Relaxed structures from a DFT study of interstitial O in ScAl7N8 (Cm)

They can include metastable forms and reference structures, such as a clean host or a free molecule. Learned potentials proposed many of the starting structures, and made any amorphous part.

A periodic cell (Al28N32OSc4, charge +1, net moment 1 μB), relaxed in DD-RSH-CAM:
65
Lattice="-5.0116 6.3218 5.4805 5.0116 6.3218 -5.4805 -5.0257 6.3218 -5.484" pbc="T T T"
Al 0.062 11.03 -8.172
N -0.633 9.466 -7.401
Al -2.521 9.444 -7.29
Al -2.43 12.64 -7.294
N -0.518 12.64 -7.306
Sc -4.991 6.318 -5.471
Al -4.968 9.496 -5.467
N -3.037 9.47 -5.467
Sc 0.015 9.457 -5.474
N 2.087 9.458 -5.466
Sc -5.017 12.64 -5.487
N -2.95 12.64 -5.485
Al -4.969 15.783 -5.467
N -3.037 15.81 -5.467
N 2.33 6.318 -4.975
Al -2.457 11.056 -4.585
Al -2.457 14.224 -4.585
N -0.617 7.814 -4.49
Al -2.496 7.914 -4.504
N -5.498 8.01 -4.468
N -5.618 10.968 -4.521
N -0.58 11.14 -4.506
N -5.618 14.311 -4.521
N -5.498 17.269 -4.468
Al 2.701 8.1 -4.365
Al -5.019 11.03 -2.768
N -3.097 11.018 -2.796
Al -5.019 14.249 -2.768
N -3.097 14.261 -2.796
N -3.062 4.72 -2.691
N 1.95 4.716 -2.668
Al 0.031 4.758 -2.736
Al -4.949 7.928 -2.691
N -3.061 7.916 -2.691
Al 0.031 7.877 -2.736
N 1.95 7.919 -2.669
Al 0.004 11.07 -2.74
Al -2.539 12.64 -2.098
N -0.604 6.318 -1.933
N -5.645 9.492 -1.92
Al -7.518 12.64 -1.899
N -5.646 12.64 -1.928
N -0.684 12.64 -1.904
Al -2.423 3.146 -1.823
N -0.521 3.154 -1.826
Al -2.487 6.318 -1.831
Al -7.533 9.513 -1.809
Al -2.423 9.49 -1.823
N -0.521 9.482 -1.826
O -3.55 12.639 -0.527
Al -5.396 12.64 -0.058
Al -4.987 6.318 0.028
N -3.034 6.318 0.013
Sc -4.997 9.5 0.007
N -2.924 9.5 0.015
N -7.908 12.639 -0.013
Al -2.468 4.739 0.93
Al -2.468 7.896 0.931
N -5.591 7.817 0.975
Al -7.507 11.044 0.977
N -5.628 11.143 0.991
Al -2.31 10.858 1.116
N -3.108 4.746 2.739
Al -5.008 7.888 2.741
N -3.108 7.89 2.739

A periodic cell (Al28N32OSc4), relaxed in DD-RSH-CAM:
65
Lattice="-5.0116 6.3218 5.4805 5.0116 6.3218 -5.4805 -5.0257 6.3218 -5.484" pbc="T T T"
Al 0.02 11.1 -8.247
Al -2.508 9.533 -7.356
N -0.628 9.547 -7.429
Al -2.504 12.686 -7.382
N -0.595 12.686 -7.348
Al 0.032 6.356 -5.497
N 1.989 6.366 -5.503
Al -4.959 9.5 -5.492
N -3.031 9.51 -5.503
N 2.08 9.508 -5.509
Sc 0.007 9.554 -5.509
N -2.953 12.697 -5.519
Al -0.433 12.759 -5.45
Al -5.01 15.883 -5.5
N -3.091 15.879 -5.53
Al -2.448 7.926 -4.59
N -0.57 7.863 -4.555
Al 2.569 7.945 -4.582
Al -2.533 11.097 -4.554
N -5.585 8.022 -4.527
N -5.504 10.977 -4.512
N -0.653 11.191 -4.518
Al -2.605 14.322 -4.537
N -5.549 14.398 -4.509
N -5.591 17.371 -4.527
N -3.066 4.761 -2.795
Al 0.058 4.778 -2.804
N 1.948 4.783 -2.779
Al -4.989 7.948 -2.759
N -3.06 7.938 -2.763
Al 0.059 7.939 -2.802
N 1.95 7.947 -2.781
Al 0.032 11.139 -2.788
Al -4.968 11.071 -2.739
N -3.075 11.086 -2.736
Al -4.998 14.303 -2.739
N -3.118 14.292 -2.711
Al -2.39 6.333 -2.003
N -0.525 6.356 -2.032
N -0.615 12.689 -1.971
Al -2.427 3.207 -1.855
Al -7.526 9.524 -1.875
N -5.634 9.51 -1.942
Al -2.411 9.522 -1.863
N -0.508 9.528 -1.881
Al -7.447 12.693 -1.878
N -5.541 12.683 -1.868
Al -2.506 12.692 -1.877
N -0.513 3.211 -1.846
N -2.533 6.222 -0.123
N -7.947 12.685 -0.051
Sc -0.068 6.379 -0.037
Sc -4.965 9.47 -0.023
N -2.885 9.558 -0.04
O -3.737 6.953 0.236
Al -2.341 4.663 0.939
Al -2.414 8.012 0.931
Al -7.464 11.106 0.87
Al -2.437 11.109 0.9
N -5.577 11.165 0.914
N -5.796 7.957 1.024
N -3.056 4.799 2.69
Al -5.002 7.934 2.704
N -3.064 7.95 2.727
Sc -4.986 6.37 5.437

A periodic cell (Al28N32OSc4, charge -1, net moment 1 μB), relaxed in DD-RSH-CAM:
65
Lattice="-5.0116 6.3218 5.4805 5.0116 6.3218 -5.4805 -5.0257 6.3218 -5.484" pbc="T T T"
Al 0.017 11.102 -8.239
Al -2.517 9.507 -7.39
N -0.64 9.539 -7.436
Al -2.53 12.673 -7.38
N -0.643 12.666 -7.373
Al 0.033 6.338 -5.492
Sc -4.979 6.367 -5.513
N 1.99 6.374 -5.49
Al -4.936 9.484 -5.472
N -3.006 9.501 -5.517
N 2.078 9.502 -5.491
Sc 0.006 9.574 -5.517
N -2.978 12.689 -5.522
Al -0.442 12.834 -5.456
N -3.127 15.889 -5.522
Al -2.43 7.92 -4.587
N -0.555 7.871 -4.574
Al 2.575 7.943 -4.569
Al -2.526 11.112 -4.564
N -5.576 8.01 -4.511
N -5.469 10.928 -4.466
N -0.632 11.232 -4.529
Al -2.693 14.323 -4.52
N -5.537 14.386 -4.519
N -5.576 17.381 -4.517
N -3.061 4.77 -2.768
Al 0.052 4.774 -2.816
N 1.937 4.766 -2.784
N -3.038 7.94 -2.777
Al 0.071 7.944 -2.816
N 1.957 7.952 -2.774
Al 0.04 11.141 -2.791
Al -4.973 7.927 -2.73
Al -4.953 11.049 -2.707
N -3.06 11.097 -2.74
Al -5.023 14.29 -2.743
N -3.152 14.291 -2.671
N -0.505 6.366 -2.071
Al -2.389 6.346 -1.93
N -5.622 9.489 -1.903
Al -2.398 9.532 -1.872
N -0.499 9.531 -1.906
Al -7.451 12.685 -1.889
N -5.547 12.668 -1.862
Al -2.507 12.694 -1.86
N -0.615 12.678 -1.947
Al -2.43 3.209 -1.836
N -0.512 3.213 -1.819
Al -7.517 9.516 -1.843
N -2.304 6.158 -0.074
O -3.945 7.375 -0.079
N -2.801 9.613 -0.055
N -7.929 12.681 -0.051
Sc -0.101 6.34 -0.045
Sc -4.89 9.367 0.004
Al -0.019 9.559 -0.017
Al -2.461 7.921 0.813
Al -7.45 11.091 0.881
N -5.564 11.129 0.901
Al -2.421 11.122 0.905
Al -2.317 4.645 0.966
N -5.917 7.976 1.106
N -3.05 4.782 2.712
Al -5.035 7.931 2.718
N -3.09 7.921 2.677

A periodic cell (Al28N32OSc4, charge -2), relaxed in DD-RSH-CAM:
65
Lattice="-5.0116 6.3218 5.4805 5.0116 6.3218 -5.4805 -5.0257 6.3218 -5.484" pbc="T T T"
Sc -0.019 12.633 -10.95
Al -0.039 11.052 -8.235
N -0.688 9.483 -7.435
Al -2.564 15.805 -7.351
Al -2.571 9.483 -7.308
N -0.576 12.637 -7.314
Al -2.476 12.662 -7.288
N -3.188 15.805 -5.608
N -2.97 6.302 -5.461
Al 0.06 6.402 -5.495
N 2.005 6.35 -5.476
Sc 0.037 9.482 -5.541
N 2.1 9.484 -5.537
Sc -5.03 12.656 -5.469
N -2.97 12.664 -5.461
Al -4.965 9.483 -5.394
N -3.029 9.483 -5.427
Al 2.566 7.938 -4.566
Al -2.469 7.876 -4.533
N -0.587 7.869 -4.516
N -5.594 7.984 -4.457
N -5.592 10.981 -4.458
Al -2.468 11.09 -4.533
N -0.587 11.096 -4.517
N -5.672 14.316 -4.515
Al -2.42 14.321 -4.469
N -5.672 17.293 -4.516
Al 0.001 7.89 -2.754
N 1.914 7.89 -2.762
Al 0.001 11.076 -2.754
Al -5.051 14.236 -2.754
N -3.19 4.819 -2.682
Al 0.009 4.76 -2.746
N 1.926 4.769 -2.709
Al -5.015 7.925 -2.692
N -3.104 7.924 -2.714
Al -5.015 11.041 -2.691
N -3.104 11.042 -2.715
N -3.19 14.147 -2.682
Al -2.358 3.161 -2.026
N -0.638 6.334 -1.927
N -5.673 9.482 -1.875
N -0.597 9.483 -1.852
N -0.639 12.632 -1.926
Al -2.529 6.331 -1.842
Al -2.5 9.483 -1.806
Al -7.488 12.626 -1.808
N -5.588 12.65 -1.833
Al -2.53 12.635 -1.842
N -0.405 3.161 -1.701
Al -4.952 6.242 -0.014
N -3.007 6.294 0.004
N -3.039 9.482 0.016
Al -0.031 9.482 -0.007
Sc -5.161 9.483 0.139
Al -2.444 4.707 0.915
N -5.489 7.64 0.943
Al -2.53 7.911 0.943
Al -2.529 11.054 0.942
N -5.489 11.326 0.943
Al -7.431 10.967 1.011
O -6.689 9.483 1.743
N -3.098 4.754 2.718
Al -5.003 7.883 2.734
N -3.086 7.876 2.772

A periodic cell (Al28N32OSc4, charge -1, net moment 1 μB), relaxed in DD-RSH-CAM:
65
Lattice="-5.0116 6.3218 5.4805 5.0116 6.3218 -5.4805 -5.0257 6.3218 -5.484" pbc="T T T"
Sc -0.013 12.619 -10.933
Al -0.023 11.063 -8.212
N -0.649 9.483 -7.417
Al -2.527 15.805 -7.416
Al -2.53 9.483 -7.309
Al -2.458 12.667 -7.291
N -0.56 12.653 -7.298
N -3.297 15.804 -5.725
N -2.956 6.327 -5.462
N 2.002 6.338 -5.465
Al 0.066 6.396 -5.472
Al -5.011 9.483 -5.463
N -3.062 9.483 -5.462
Sc 0.055 9.483 -5.518
N 2.113 9.484 -5.548
N -2.957 12.638 -5.461
Sc -5.025 12.669 -5.452
Al 2.572 7.931 -4.58
Al -2.472 7.909 -4.535
N -0.59 7.87 -4.507
N -5.588 7.991 -4.482
N -5.588 10.974 -4.482
Al -2.472 11.057 -4.535
N -0.59 11.096 -4.507
N -5.681 14.309 -4.478
N -5.681 17.301 -4.478
Al -2.396 14.142 -4.445
N 1.927 7.888 -2.777
N -3.156 4.841 -2.676
Al 0.052 4.805 -2.718
N 1.942 4.77 -2.686
Al -5.001 7.929 -2.706
N -3.097 7.932 -2.718
Al 0.01 7.901 -2.742
Al -5.001 11.037 -2.706
N -3.097 11.034 -2.718
Al 0.01 11.065 -2.742
N -3.156 14.125 -2.677
Al -5.035 14.225 -2.731
Al -2.413 3.161 -2.047
N -0.622 6.352 -1.9
N -5.66 9.483 -1.875
N -0.622 12.614 -1.9
N -0.491 3.162 -1.841
Al -2.516 6.357 -1.817
Al -2.502 9.483 -1.798
N -0.591 9.483 -1.83
Al -7.47 12.621 -1.812
N -5.572 12.634 -1.818
Al -2.516 12.609 -1.817
Al -4.946 6.249 0.009
N -3.011 6.306 0.015
N -3.031 9.483 0.031
Al -0.122 9.483 0.036
Sc -5.164 9.484 0.139
Al -2.439 4.715 0.901
N -5.484 7.647 0.999
Al -2.533 7.909 0.963
Al -7.407 11.146 1.036
Al -2.533 11.057 0.963
N -5.483 11.32 0.999
O -6.973 9.483 1.391
N -3.085 4.756 2.704
Al -4.961 7.839 2.763
N -3.07 7.875 2.795

A periodic cell (Al28N32OSc4, charge -1, net moment 1 μB), relaxed in HSE06:
65
Lattice="-5.0116 6.3218 5.4805 5.0116 6.3218 -5.4805 -5.0257 6.3218 -5.484" pbc="T T T"
Al -0.024 11.093 -8.249
N -0.622 9.519 -7.43
Al -2.515 9.533 -7.344
Al -2.441 12.69 -7.322
N -0.523 12.695 -7.301
N -2.794 6.44 -5.538
Al -0.034 6.401 -5.509
N 1.884 6.411 -5.528
Al -4.978 9.499 -5.499
N -3.023 9.533 -5.491
Sc 0.044 9.527 -5.513
N 2.106 9.521 -5.524
N -2.934 12.67 -5.493
O -3.984 16.84 -5.517
Al 2.582 7.924 -4.603
N -5.567 7.971 -4.583
Al -2.424 7.959 -4.577
N -5.568 11.032 -4.58
Al -2.44 11.107 -4.574
N -0.552 7.9 -4.513
N -0.554 11.173 -4.511
Al -2.321 14.144 -4.524
N -5.659 14.386 -4.523
N -5.939 17.478 -4.372
N -3.092 4.76 -2.799
Al -4.965 7.926 -2.818
N -3.08 7.926 -2.791
Al 0.028 7.941 -2.751
N 1.962 7.931 -2.772
Al -4.943 11.11 -2.82
N -3.057 11.115 -2.78
Al -4.977 14.302 -2.79
N -3.055 14.265 -2.777
Al -0.008 4.802 -2.732
N 1.862 4.807 -2.663
Al 0.047 11.086 -2.726
N -5.512 9.526 -2.08
N -0.636 6.377 -1.952
Al -2.441 3.2 -1.884
N -0.537 3.184 -1.858
Al -2.514 6.349 -1.904
Al -7.401 9.504 -1.935
Al -2.527 9.511 -1.909
N -0.636 9.504 -1.895
N -0.602 12.65 -1.898
Al -7.419 12.689 -1.877
N -5.52 12.689 -1.911
Al -2.499 12.678 -1.843
N -7.314 9.338 -0.081
Sc -5.115 9.496 -0.053
Al -4.928 6.325 0.005
N -3.001 6.337 -0.034
Sc 0.017 6.419 -0.038
N -2.949 9.531 -0.042
Al -0.496 9.667 0.027
Sc -9.904 12.526 0.005
Al -7.471 11.077 0.824
Al -2.421 4.762 0.894
Al -2.528 7.94 0.921
N -5.451 7.77 1.019
N -5.511 11.221 0.964
Al -2.71 11.172 0.962
N -3.03 4.775 2.707
N -3.054 7.933 2.745
Al -4.947 7.891 2.782

A periodic cell (Al28N32OSc4, charge -1, net moment 1 μB), relaxed in DD-RSH-CAM:
65
Lattice="-5.0116 6.3218 5.4805 5.0116 6.3218 -5.4805 -5.0257 6.3218 -5.484" pbc="T T T"
Al 0.032 10.985 -8.274
N -0.622 9.448 -7.429
Al -2.405 12.594 -7.354
N -0.506 12.595 -7.388
Al -2.515 9.432 -7.342
O -3.952 14.751 -5.561
Al 0.083 6.32 -5.471
N -3.029 9.431 -5.492
Sc 0.039 9.438 -5.511
N 2.102 9.445 -5.53
Al -4.986 9.467 -5.493
N -2.808 12.514 -5.537
Al -0.026 12.568 -5.5
Sc -4.897 12.76 -5.478
Al -2.468 14.206 -4.669
N -5.573 7.934 -4.575
Al -2.443 7.861 -4.571
Al 2.588 7.885 -4.586
N -5.571 10.997 -4.581
Al -2.428 11.004 -4.577
N -0.557 7.794 -4.509
N -0.557 11.068 -4.515
N -5.651 17.216 -4.531
N -5.925 14.151 -4.376
N -3.057 4.7 -2.77
Al -4.948 7.861 -2.817
N -3.061 7.853 -2.775
N 1.98 7.865 -2.776
Al -4.967 11.03 -2.818
N -3.081 11.038 -2.786
Al 0.024 11.024 -2.756
Al -5.042 14.196 -2.764
N -3.097 14.205 -2.805
N 1.959 4.708 -2.738
Al 0.066 4.755 -2.705
Al 0.046 7.878 -2.728
N -5.523 9.439 -2.073
N -0.632 12.588 -1.954
Al -2.432 3.12 -1.887
N -0.529 3.136 -1.86
N -0.603 6.316 -1.901
Al -7.409 9.458 -1.932
Al -2.523 9.454 -1.897
N -0.636 9.461 -1.891
Al -2.509 12.619 -1.907
Al -2.498 6.289 -1.842
Al -7.449 12.596 -1.839
N -5.531 12.592 -1.82
N -7.323 9.647 -0.075
N -3.12 6.237 -0.04
Al -0.435 9.293 0.027
N -2.971 9.438 -0.04
Sc -5.12 9.465 -0.047
N -7.952 12.624 -0.012
N -2.999 12.625 -0.035
Sc 0.013 12.553 -0.035
Al -2.432 4.714 0.882
Al -2.519 11.015 0.918
N -5.53 7.74 0.963
Al -2.686 7.804 0.963
Al -7.336 11.159 0.964
N -5.462 11.199 1.017
N -3.054 4.712 2.714
Al -5.016 7.837 2.739
N -3.145 7.835 2.812

A periodic cell (Al28N32OSc4, charge +1, atomic moments summing to 0.7 μB), relaxed in r2SCAN:
65
Lattice="-5.0116 6.3218 5.4805 5.0116 6.3218 -5.4805 -5.0257 6.3218 -5.484" pbc="T T T"
Al -0.003 11.033 -8.249
N -0.631 9.49 -7.407
Al -2.512 12.64 -7.382
N -0.635 12.64 -7.419
Al -2.514 9.518 -7.287
Al -2.514 15.761 -7.287
Al 0.025 6.317 -5.452
N 1.974 6.318 -5.471
Al -4.968 9.458 -5.473
N -3.038 9.487 -5.466
Sc 0.014 9.505 -5.473
N 2.091 9.501 -5.467
Sc -5.01 12.64 -5.464
N -2.896 12.64 -5.499
Al -0.39 12.639 -5.542
Al -4.969 15.821 -5.473
N -3.038 15.793 -5.466
Al -2.46 7.9 -4.586
Al 2.538 7.895 -4.551
N -0.583 7.817 -4.507
N -5.624 7.995 -4.52
N -5.493 10.937 -4.461
Al -2.504 11.047 -4.503
N -0.623 11.146 -4.484
Al -2.504 14.233 -4.503
N -5.494 14.342 -4.462
N -5.625 17.285 -4.52
N -3.096 4.69 -2.794
Al -5.014 7.925 -2.769
N -3.095 7.945 -2.794
Al 0.005 4.745 -2.742
N 1.903 4.742 -2.742
Al 0.005 7.89 -2.742
N 1.903 7.893 -2.742
Al -4.945 11.036 -2.686
N -3.057 11.04 -2.686
Al 0.035 11.079 -2.738
Al -4.946 14.243 -2.686
N -3.058 14.239 -2.686
Al -2.534 6.318 -2.097
N -0.68 6.318 -1.913
N -5.643 9.467 -1.927
N -0.602 12.64 -1.938
Al -2.421 3.171 -1.819
N -0.516 3.159 -1.827
Al -2.422 9.464 -1.819
N -0.516 9.476 -1.828
Al -7.445 12.64 -1.817
N -5.531 12.64 -1.822
Al -2.483 12.64 -1.83
O -3.561 6.318 -0.534
Sc -4.998 9.452 0.007
N -2.921 9.457 0.014
Sc -10.033 12.64 -0.003
N -7.96 12.639 -0.008
N -2.641 6.318 0.512
Al -7.472 11.057 0.895
Al -2.474 11.062 0.929
N -5.635 7.811 0.996
N -5.595 11.14 0.974
Al -2.316 4.546 1.112
Al -2.316 8.09 1.112
Al -4.977 7.879 2.742
N -3.062 4.714 2.82
N -3.063 7.921 2.82
